Relaxed crystal structures

MgB7 (Amm2), relaxed in r2SCAN:
{"group": "Amm2", "cell": {"a": 4.934, "b": 8.946, "c": 5.974}, "sites": [["Mg", "4e", 0.5, 0.21, 0.3], ["B", "4d", 0, 0.1701, 0.1517], ["B", "4d", 0, 0.1696, 0.8339], ["B", "4c", 0.1751, 0, 0.2426], ["B", "4c", 0.176, 0, 0.7434], ["B", "8f", 0.2918, 0.0955, -0.0087], ["B", "4c", 0.3395, 0, 0.4973]]}

Mg3B18C2 (R-3m), relaxed in r2SCAN:
{"group": "R-3m", "cell": {"a": 5.826, "c": 18.919}, "sites": [["Mg", "9d", 0.5, 0, 0.5], ["B", "18h", 0.106, 0.894, 0.0679], ["B", "18h", 0.8226, 0.1774, 0.0194], ["B", "18h", 0.2366, 0.7634, 0.1276], ["C", "6c", 0, 0, 0.2903]]}

Mg3B20 (R3m), relaxed in r2SCAN:
{"group": "R3m", "cell": {"a": 5.993, "c": 19.083}, "sites": [["Mg", "9b", 0.52, 0.48, 0.5], ["B", "9b", 0.1055, 0.8945, 0.0534], ["B", "9b", 0.8949, 0.1051, 0.9166], ["B", "9b", 0.8328, 0.1672, 0.0019], ["B", "9b", 0.17, 0.83, 0.9657], ["B", "9b", 0.2368, 0.7632, 0.1119], ["B", "9b", 0.7627, 0.2373, 0.8557], ["B", "3a", 0, 0, 0.2734], ["B", "3a", 0, 0, 0.6746]]}

MgB4 (Pnma), relaxed in SCAN:
{"group": "Pnma", "cell": {"a": 5.469, "b": 4.367, "c": 7.38}, "sites": [["Mg", "4c", 0.9573, 0.25, 0.138], ["B", "4c", 0.2786, 0.25, 0.6525], ["B", "4c", 0.9476, 0.25, 0.6479], ["B", "8d", 0.1325, 0.5582, 0.5632]]}

MgB2C6 (P21/c), relaxed in r2SCAN:
{"group": "P2_1/c", "cell": {"a": 5.175, "b": 4.467, "c": 7.947, "beta": 108.06}, "sites": [["Mg", "2a", 0, 0, 0], ["B", "4e", 0.1281, 0.3554, 0.2462], ["C", "4e", 0.1366, 0.6958, 0.2535], ["C", "4e", 0.616, 0.3494, 0.2451], ["C", "4e", 0.6183, 0.6746, 0.2536]]}

MgB2C6 (F222), relaxed in r2SCAN:
{"group": "F222", "cell": {"a": 5.187, "b": 8.942, "c": 7.607}, "sites": [["Mg", "4c", 0.25, 0.25, 0.25], ["B", "8f", 0, 0.3352, 0], ["C", "8f", 0, 0.1612, 0], ["C", "16k", 0.2416, 0.0801, -0.001]]}

MgB2C6 (P-31m), relaxed in r2SCAN:
{"group": "P-31m", "cell": {"a": 4.861, "c": 24.861}, "sites": [["Mg", "2e", 0, 0, 0.2123], ["Mg", "4h", "1/3", "2/3", 0.2123], ["B", "6k", 0.3334, 0, 0.1388], ["C", "6k", 0.6666, 0, 0.1443], ["B", "6k", 0.6666, 0, 0.2857], ["C", "6k", 0.3334, 0, 0.2802], ["C", "2c", "1/3", "2/3", 0], ["C", "6i", 0.1667, 0.8333, 0], ["C", "4h", "1/3", "2/3", 0.4244], ["C", "12l", 0.1667, 0.8333, 0.4244]]}

MgB2C6 (P21/c), relaxed in r2SCAN:
{"group": "P2_1/c", "cell": {"a": 10.365, "b": 4.444, "c": 7.846, "beta": 107.29}, "sites": [["Mg", "4e", 0.1411, -0.004, -0.0114], ["B", "4e", 0.9313, 0.3792, 0.2434], ["C", "4e", 0.943, 0.7124, 0.2818], ["B", "4e", 0.1914, 0.3719, 0.226], ["C", "4e", 0.1993, 0.7118, 0.2491], ["C", "4e", 0.6779, 0.3667, 0.253], ["C", "4e", 0.6788, 0.6931, 0.2627], ["C", "4e", 0.4408, 0.3622, 0.2458], ["C", "4e", 0.4399, 0.6951, 0.2463]]}
